Relaxed structures from a DFT study of Co(CO)(NO) adsorbed on Co/Si-terminated CoSi(100) precovered with 15.4 Si per nm²

They can include metastable forms and reference structures, such as a clean host or a free molecule. Learned potentials proposed many of the starting structures, and made any amorphous part.

A slab (CCo49NO2Si66), relaxed in rev-vdW-DF2 with the first 48 atoms held:
119
Lattice="12.4992 0 0 -3.1248 9.3744 0 0 0 27.5" pbc="T T F"
Co 0 2.219 6
Co 6.25 2.219 6
Co 3.125 5.344 6
Co 9.374 5.344 6
Co 0 8.469 6
Co 6.25 8.469 6
Si 0.983 0 6.055
Si 7.232 0 6.055
Si 4.107 3.125 6.055
Si 10.357 3.125 6.055
Si 0.983 6.25 6.055
Si 7.232 6.25 6.055
Si 4.687 0.58 6.874
Si 10.937 0.58 6.874
Co 2.468 1.562 6.929
Co 8.718 1.562 6.929
Si 1.562 3.704 6.874
Si 7.812 3.704 6.874
Co -0.657 4.687 6.929
Co 5.593 4.687 6.929
Si -1.562 6.829 6.874
Si 4.687 6.829 6.874
Co 2.468 7.812 6.929
Co 8.718 7.812 6.929
Co 4.687 2.468 8.21
Co 10.937 2.468 8.21
Co 1.562 5.593 8.21
Co 7.812 5.593 8.21
Co -1.562 8.718 8.21
Co 4.687 8.718 8.21
Si 0.58 1.562 8.264
Si 6.829 1.562 8.264
Si 3.704 4.687 8.264
Si 9.954 4.687 8.264
Si 0.58 7.812 8.264
Si 6.829 7.812 8.264
Co 5.344 0 9.138
Co 11.594 0 9.138
Si 3.125 0.983 9.084
Si 9.374 0.983 9.084
Co 2.219 3.125 9.138
Co 8.469 3.125 9.138
Si 0 4.107 9.084
Si 6.25 4.107 9.084
Co -0.906 6.25 9.138
Co 5.344 6.25 9.138
Si 3.125 7.232 9.084
Si 9.374 7.232 9.084
Co 0.013 2.217 10.434
Co 6.24 2.201 10.433
Co 3.144 5.332 10.432
Co 9.366 5.338 10.436
Co -0.008 8.462 10.443
Co 6.262 8.461 10.425
Si 0.991 0.009 10.494
Si 4.114 3.12 10.473
Si 10.359 3.13 10.465
Si 0.989 6.26 10.467
Si 7.244 6.261 10.486
Si 4.109 9.371 10.471
Si 4.677 0.584 11.294
Si 10.951 0.578 11.279
Co 8.707 1.553 11.336
Si 1.571 3.703 11.285
Si 7.803 3.709 11.276
Co -0.654 4.701 11.339
Co 5.63 4.696 11.333
Si -1.565 6.842 11.298
Si 4.709 6.813 11.287
Co 2.476 7.816 11.332
Co 2.466 1.587 11.387
Co 8.744 7.829 11.359
Co 10.966 2.422 12.617
Co 1.627 5.556 12.619
Co 4.746 8.645 12.64
Co 4.665 2.469 12.675
Si 9.924 4.629 12.705
Si 3.77 4.654 12.683
Co 7.825 5.606 12.695
Si 0.577 7.779 12.75
Si 6.88 7.821 12.713
Co -1.577 8.719 12.716
Si 6.807 1.497 12.77
Si 0.602 1.562 12.766
Si 9.343 0.91 13.437
Si -0.002 4.069 13.437
Si 3.131 7.236 13.444
Si 3.137 0.921 13.524
Co 8.397 3.048 13.482
Si 6.277 4.001 13.471
Si 9.391 7.172 13.514
Co 2.157 9.346 13.528
Co -0.966 6.156 13.578
Co 11.519 0.046 13.684
Co 2.156 3.192 13.714
Co 5.395 6.224 13.672
Si 2.382 5.306 14.813
Si 11.453 2.18 14.913
Si 4.581 2.676 15.035
Si 7.621 6.11 15.035
Si 4.931 8.196 14.99
Si -1.538 9.037 15.125
Si 0.059 7.31 15.24
Si -1.489 4.823 15.359
Si 6.089 0.983 15.519
Si 8.784 4.133 15.479
Si 4.633 4.984 15.53
Si 8.29 1.872 15.581
Si 10.156 0.322 15.734
Si 0.92 3.153 15.722
Si 2.597 8.106 15.731
Si 8.829 8.147 15.844
Si 2.633 1.662 15.968
Co 1.457 6.336 16.608
Si 5.905 6.655 16.572
N 0.63 4.63 16.655
O -0.822 4.742 16.917
C 0.958 7.152 18.115
O 0.626 7.737 19.052

A slab (CCo49NO2Si66), relaxed in rev-vdW-DF2 with the first 48 atoms held:
119
Lattice="12.4992 0 0 -3.1248 9.3744 0 0 0 27.5" pbc="T T F"
Co 0 2.219 6
Co 6.25 2.219 6
Co 3.125 5.344 6
Co 9.374 5.344 6
Co 0 8.469 6
Co 6.25 8.469 6
Si 0.983 0 6.055
Si 7.232 0 6.055
Si 4.107 3.125 6.055
Si 10.357 3.125 6.055
Si 0.983 6.25 6.055
Si 7.232 6.25 6.055
Si 4.687 0.58 6.874
Si 10.937 0.58 6.874
Co 2.468 1.562 6.929
Co 8.718 1.562 6.929
Si 1.562 3.704 6.874
Si 7.812 3.704 6.874
Co -0.657 4.687 6.929
Co 5.593 4.687 6.929
Si -1.562 6.829 6.874
Si 4.687 6.829 6.874
Co 2.468 7.812 6.929
Co 8.718 7.812 6.929
Co 4.687 2.468 8.21
Co 10.937 2.468 8.21
Co 1.562 5.593 8.21
Co 7.812 5.593 8.21
Co -1.562 8.718 8.21
Co 4.687 8.718 8.21
Si 0.58 1.562 8.264
Si 6.829 1.562 8.264
Si 3.704 4.687 8.264
Si 9.954 4.687 8.264
Si 0.58 7.812 8.264
Si 6.829 7.812 8.264
Co 5.344 0 9.138
Co 11.594 0 9.138
Si 3.125 0.983 9.084
Si 9.374 0.983 9.084
Co 2.219 3.125 9.138
Co 8.469 3.125 9.138
Si 0 4.107 9.084
Si 6.25 4.107 9.084
Co -0.906 6.25 9.138
Co 5.344 6.25 9.138
Si 3.125 7.232 9.084
Si 9.374 7.232 9.084
Co -0.003 2.214 10.44
Co 6.251 2.21 10.424
Co 3.135 5.347 10.429
Co 9.364 5.327 10.441
Co -0.003 8.455 10.421
Co 6.261 8.462 10.436
Si 0.987 0.001 10.485
Si 4.111 3.135 10.475
Si 10.357 3.115 10.491
Si 0.983 6.262 10.477
Si 7.24 6.254 10.496
Si 4.112 9.365 10.479
Si 4.675 0.584 11.262
Si 10.955 0.581 11.309
Co 8.741 1.541 11.347
Si 1.583 3.717 11.261
Si 7.806 3.702 11.284
Co -0.66 4.705 11.33
Co 5.614 4.706 11.345
Si -1.57 6.826 11.289
Si 4.709 6.824 11.288
Co 2.476 7.804 11.333
Co 2.472 1.557 11.356
Co 8.728 7.82 11.364
Co 4.679 2.477 12.631
Si 6.824 1.519 12.701
Si 0.613 1.583 12.745
Co 10.976 2.435 12.723
Si 9.925 4.619 12.748
Si 3.751 4.724 12.73
Co 1.591 5.588 12.661
Co 7.815 5.582 12.713
Si 6.866 7.802 12.745
Co 4.729 8.636 12.669
Co -1.544 8.687 12.655
Si 0.571 7.795 12.787
Si 0.018 4.045 13.381
Co 2.214 9.36 13.414
Si 3.187 0.877 13.533
Si 9.364 0.881 13.49
Co 8.397 3.009 13.499
Co 2.226 3.164 13.506
Si 6.263 3.983 13.481
Si 9.411 7.136 13.506
Si 3.076 7.158 13.465
Co -0.957 6.145 13.595
Co 5.352 6.209 13.727
Co 8.443 9.353 13.677
Si -1.998 9.368 14.786
Si 4.35 2.772 14.971
Si 7.471 6.142 15.049
Si 4.649 8.218 15.009
Si 1.993 4.975 15.123
Si 11.499 2.602 15.175
Si 5.971 1.1 15.358
Si 8.597 4.136 15.449
Si 10.819 4.916 15.413
Si 0.401 6.769 15.381
Si 4.318 5.08 15.507
Si 8.252 1.803 15.614
Si 1.316 2.697 15.596
Si 2.251 8.266 15.575
Si 10.385 0.61 15.757
Si 8.703 8.092 15.933
Si 2.804 0.975 16.214
Si 5.693 6.693 16.518
N -0.736 7 16.743
O -1.44 5.746 16.896
Co -1.706 8.533 16.869
C 0.637 0.333 17.921
O 0.114 1.036 18.679

A slab (CCo49NO2Si66), relaxed in rev-vdW-DF2 with the first 48 atoms held:
119
Lattice="12.4992 0 0 -3.1248 9.3744 0 0 0 27.5" pbc="T T F"
Co 0 2.219 6
Co 6.25 2.219 6
Co 3.125 5.344 6
Co 9.374 5.344 6
Co 0 8.469 6
Co 6.25 8.469 6
Si 0.983 0 6.055
Si 7.232 0 6.055
Si 4.107 3.125 6.055
Si 10.357 3.125 6.055
Si 0.983 6.25 6.055
Si 7.232 6.25 6.055
Si 4.687 0.58 6.874
Si 10.937 0.58 6.874
Co 2.468 1.562 6.929
Co 8.718 1.562 6.929
Si 1.562 3.704 6.874
Si 7.812 3.704 6.874
Co -0.657 4.687 6.929
Co 5.593 4.687 6.929
Si -1.562 6.829 6.874
Si 4.687 6.829 6.874
Co 2.468 7.812 6.929
Co 8.718 7.812 6.929
Co 4.687 2.468 8.21
Co 10.937 2.468 8.21
Co 1.562 5.593 8.21
Co 7.812 5.593 8.21
Co -1.562 8.718 8.21
Co 4.687 8.718 8.21
Si 0.58 1.562 8.264
Si 6.829 1.562 8.264
Si 3.704 4.687 8.264
Si 9.954 4.687 8.264
Si 0.58 7.812 8.264
Si 6.829 7.812 8.264
Co 5.344 0 9.138
Co 11.594 0 9.138
Si 3.125 0.983 9.084
Si 9.374 0.983 9.084
Co 2.219 3.125 9.138
Co 8.469 3.125 9.138
Si 0 4.107 9.084
Si 6.25 4.107 9.084
Co -0.906 6.25 9.138
Co 5.344 6.25 9.138
Si 3.125 7.232 9.084
Si 9.374 7.232 9.084
Co -0.002 2.212 10.434
Co 6.254 2.208 10.441
Co 3.138 5.337 10.438
Co 9.37 5.33 10.441
Co -0.001 8.459 10.428
Co 6.257 8.466 10.436
Si 0.991 0.006 10.479
Si 4.117 3.136 10.476
Si 10.358 3.134 10.475
Si 0.989 6.25 10.476
Si 7.244 6.25 10.491
Si 4.108 9.372 10.477
Si 4.684 0.587 11.271
Si 10.962 0.583 11.278
Co 2.481 1.583 11.334
Si 1.563 3.703 11.287
Si 7.815 3.707 11.294
Co -0.649 4.687 11.335
Si -1.562 6.835 11.274
Si 4.705 6.809 11.287
Co 2.477 7.807 11.34
Co 8.716 1.574 11.36
Co 5.624 4.695 11.358
Co 8.728 7.827 11.368
Si 0.616 1.571 12.724
Co 10.962 2.426 12.669
Co 4.694 2.479 12.663
Si 3.756 4.67 12.743
Co 1.626 5.543 12.659
Co 7.827 5.562 12.7
Si 6.869 7.78 12.718
Co 4.724 8.633 12.655
Co -1.573 8.724 12.657
Si 6.812 1.502 12.752
Si 9.96 4.623 12.783
Si 0.581 7.779 12.756
Si 9.367 0.849 13.396
Si 3.146 0.902 13.437
Si 6.286 3.994 13.497
Si -0.014 4.077 13.484
Co -0.92 6.208 13.467
Si 9.417 7.13 13.491
Si 3.114 7.179 13.467
Co 2.163 9.336 13.477
Co 2.139 3.127 13.613
Co 11.587 0.021 13.692
Co 8.428 2.987 13.663
Co 5.37 6.224 13.716
Si 11.241 2.031 14.902
Si 2.146 5.278 14.937
Si 4.418 2.718 15.018
Si 7.549 6.104 15.036
Si 4.856 8.3 15.03
Si -1.776 9.181 15.004
Si 9.059 4.354 15.411
Si -0.232 7.399 15.377
Si 5.865 0.89 15.526
Si 8.104 1.711 15.546
Si 4.408 5.023 15.498
Si -1.227 5.283 15.567
Si 2.164 8.022 15.567
Si 10.107 0.063 15.702
Si 2.324 1.856 15.748
Si 8.818 8.011 15.888
Si 0.828 3.622 15.977
Si 5.743 6.631 16.512
Co 11.274 3.231 16.73
N 9.404 3.438 16.884
O 8.484 2.364 17.089
C -0.685 2.098 17.98
O -0.278 1.363 18.773

A slab (CCo49NO2Si66), relaxed in rev-vdW-DF2 with the first 48 atoms held:
119
Lattice="12.4992 0 0 -3.1248 9.3744 0 0 0 27.5" pbc="T T F"
Co 0 2.219 6
Co 6.25 2.219 6
Co 3.125 5.344 6
Co 9.374 5.344 6
Co 0 8.469 6
Co 6.25 8.469 6
Si 0.983 0 6.055
Si 7.232 0 6.055
Si 4.107 3.125 6.055
Si 10.357 3.125 6.055
Si 0.983 6.25 6.055
Si 7.232 6.25 6.055
Si 4.687 0.58 6.874
Si 10.937 0.58 6.874
Co 2.468 1.562 6.929
Co 8.718 1.562 6.929
Si 1.562 3.704 6.874
Si 7.812 3.704 6.874
Co -0.657 4.687 6.929
Co 5.593 4.687 6.929
Si -1.562 6.829 6.874
Si 4.687 6.829 6.874
Co 2.468 7.812 6.929
Co 8.718 7.812 6.929
Co 4.687 2.468 8.21
Co 10.937 2.468 8.21
Co 1.562 5.593 8.21
Co 7.812 5.593 8.21
Co -1.562 8.718 8.21
Co 4.687 8.718 8.21
Si 0.58 1.562 8.264
Si 6.829 1.562 8.264
Si 3.704 4.687 8.264
Si 9.954 4.687 8.264
Si 0.58 7.812 8.264
Si 6.829 7.812 8.264
Co 5.344 0 9.138
Co 11.594 0 9.138
Si 3.125 0.983 9.084
Si 9.374 0.983 9.084
Co 2.219 3.125 9.138
Co 8.469 3.125 9.138
Si 0 4.107 9.084
Si 6.25 4.107 9.084
Co -0.906 6.25 9.138
Co 5.344 6.25 9.138
Si 3.125 7.232 9.084
Si 9.374 7.232 9.084
Co 0.014 2.217 10.434
Co 6.248 2.216 10.428
Co 3.132 5.327 10.444
Co 9.365 5.335 10.436
Co -0.001 8.464 10.429
Co 6.256 8.456 10.423
Si 0.993 0.008 10.488
Si 4.111 3.132 10.482
Si 10.36 3.129 10.464
Si 0.989 6.251 10.482
Si 7.238 6.256 10.491
Si 4.109 9.368 10.472
Si 4.682 0.589 11.271
Si 10.947 0.571 11.275
Co 8.717 1.554 11.337
Si 1.58 3.702 11.296
Si 7.814 3.711 11.286
Co -0.647 4.699 11.329
Si -1.562 6.85 11.28
Si 4.701 6.809 11.29
Co 2.475 7.8 11.338
Co 2.47 1.577 11.383
Co 5.616 4.699 11.359
Co 8.737 7.832 11.357
Co 10.961 2.408 12.616
Co 4.719 8.639 12.637
Si 6.828 1.526 12.724
Co 4.687 2.481 12.655
Si 9.937 4.647 12.724
Co 1.601 5.54 12.7
Co 7.813 5.599 12.7
Si 6.854 7.805 12.718
Co -1.553 8.712 12.709
Si 0.608 1.527 12.755
Si 3.753 4.662 12.761
Si 0.589 7.801 12.766
Si -0.026 4.029 13.408
Si 3.174 0.893 13.498
Si 9.336 0.887 13.452
Co 8.448 3.045 13.515
Si 6.301 3.996 13.486
Co -0.949 6.217 13.513
Si 3.104 7.18 13.482
Si 9.389 7.167 13.483
Co 2.193 9.369 13.451
Co 11.513 0.021 13.647
Co 2.151 3.117 13.71
Co 5.361 6.213 13.703
Si 11.513 2.101 14.872
Si 4.579 2.749 15.033
Si 2.091 5.202 14.982
Si 4.804 8.252 14.998
Si 7.661 6.078 15.065
Si -1.485 8.835 15.107
Si -1.235 4.909 15.345
Si 6.122 1.013 15.416
Si 8.987 4.17 15.471
Si 4.392 5.057 15.491
Si 0.076 7.056 15.505
Si 8.341 1.924 15.642
Si 2.312 8.186 15.58
Si 10.181 0.353 15.759
Si 0.908 3.115 15.8
Si 8.803 8.138 15.804
Si 2.637 1.598 15.852
Si 5.82 6.643 16.459
Co 0.491 5.121 16.933
C -0.747 4.344 17.927
N 1.641 5.768 17.95
O 10.978 3.83 18.613
O 2.426 6.167 18.709

A slab (Co48Si66), relaxed in rev-vdW-DF2 with the first 48 atoms held:
114
Lattice="12.4992 0 0 -3.1248 9.3744 0 0 0 27.5" pbc="T T F"
Co 0 2.219 6
Co 6.25 2.219 6
Co 3.125 5.344 6
Co 9.374 5.344 6
Co 0 8.469 6
Co 6.25 8.469 6
Si 0.983 0 6.055
Si 7.232 0 6.055
Si 4.107 3.125 6.055
Si 10.357 3.125 6.055
Si 0.983 6.25 6.055
Si 7.232 6.25 6.055
Si 4.687 0.58 6.874
Si 10.937 0.58 6.874
Co 2.468 1.562 6.929
Co 8.718 1.562 6.929
Si 1.562 3.704 6.874
Si 7.812 3.704 6.874
Co -0.657 4.687 6.929
Co 5.593 4.687 6.929
Si -1.562 6.829 6.874
Si 4.687 6.829 6.874
Co 2.468 7.812 6.929
Co 8.718 7.812 6.929
Co 4.687 2.468 8.21
Co 10.937 2.468 8.21
Co 1.562 5.593 8.21
Co 7.812 5.593 8.21
Co -1.562 8.718 8.21
Co 4.687 8.718 8.21
Si 0.58 1.562 8.264
Si 6.829 1.562 8.264
Si 3.704 4.687 8.264
Si 9.954 4.687 8.264
Si 0.58 7.812 8.264
Si 6.829 7.812 8.264
Co 5.344 0 9.138
Co 11.594 0 9.138
Si 3.125 0.983 9.084
Si 9.374 0.983 9.084
Co 2.219 3.125 9.138
Co 8.469 3.125 9.138
Si 0 4.107 9.084
Si 6.25 4.107 9.084
Co -0.906 6.25 9.138
Co 5.344 6.25 9.138
Si 3.125 7.232 9.084
Si 9.374 7.232 9.084
Co 0.011 2.222 10.422
Co 6.251 2.22 10.432
Co 3.121 5.337 10.444
Co 9.368 5.332 10.444
Co 6.257 8.45 10.425
Co 0.001 8.46 10.416
Si 0.99 0.017 10.451
Si 4.105 3.137 10.488
Si 10.363 3.13 10.487
Si 7.233 6.235 10.494
Si 0.984 6.251 10.499
Si 4.115 9.364 10.476
Si 4.683 0.587 11.273
Si 10.946 0.575 11.278
Co 8.732 1.54 11.347
Co 2.48 1.568 11.338
Si 1.554 3.737 11.279
Si 7.825 3.695 11.297
Si -1.571 6.838 11.278
Si 4.7 6.809 11.291
Co 2.496 7.81 11.331
Co 8.719 7.824 11.331
Co -0.675 4.715 11.368
Co 5.597 4.693 11.382
Co -1.563 8.716 12.608
Si 0.62 1.526 12.737
Si 6.834 1.51 12.716
Co 4.687 2.45 12.655
Co 10.99 2.403 12.654
Co 1.543 5.641 12.742
Co 7.811 5.559 12.71
Si 6.848 7.782 12.718
Si 0.59 7.857 12.693
Co 4.732 8.624 12.663
Si 3.719 4.706 12.788
Si 9.965 4.655 12.829
Si 9.332 7.163 13.43
Si 3.117 0.929 13.536
Si 9.368 0.866 13.473
Co 8.453 3.01 13.522
Co 2.178 3.129 13.458
Si 6.29 3.946 13.498
Si -0.01 4.077 13.457
Si 3.096 7.183 13.493
Co 2.193 9.367 13.471
Co 8.416 9.354 13.613
Co 5.384 6.149 13.72
Co -0.98 6.371 13.663
Si 11.715 2.195 14.936
Si -1.425 8.383 14.89
Si 4.631 2.508 15.028
Si 4.759 8.124 15.04
Si 7.651 6.066 15.091
Si 0.782 6.379 15.141
Si 2.194 4.506 15.316
Si 6.334 0.942 15.39
Si 9.036 4.192 15.403
Si 4.507 4.863 15.491
Si 1.474 2.289 15.576
Si -1.118 4.831 15.582
Si 2.315 8.193 15.642
Si 10.368 0.446 15.723
Si 8.468 1.923 15.69
Si 8.843 8.082 15.769
Si 3.103 0.668 16.064
Si 5.805 6.527 16.485
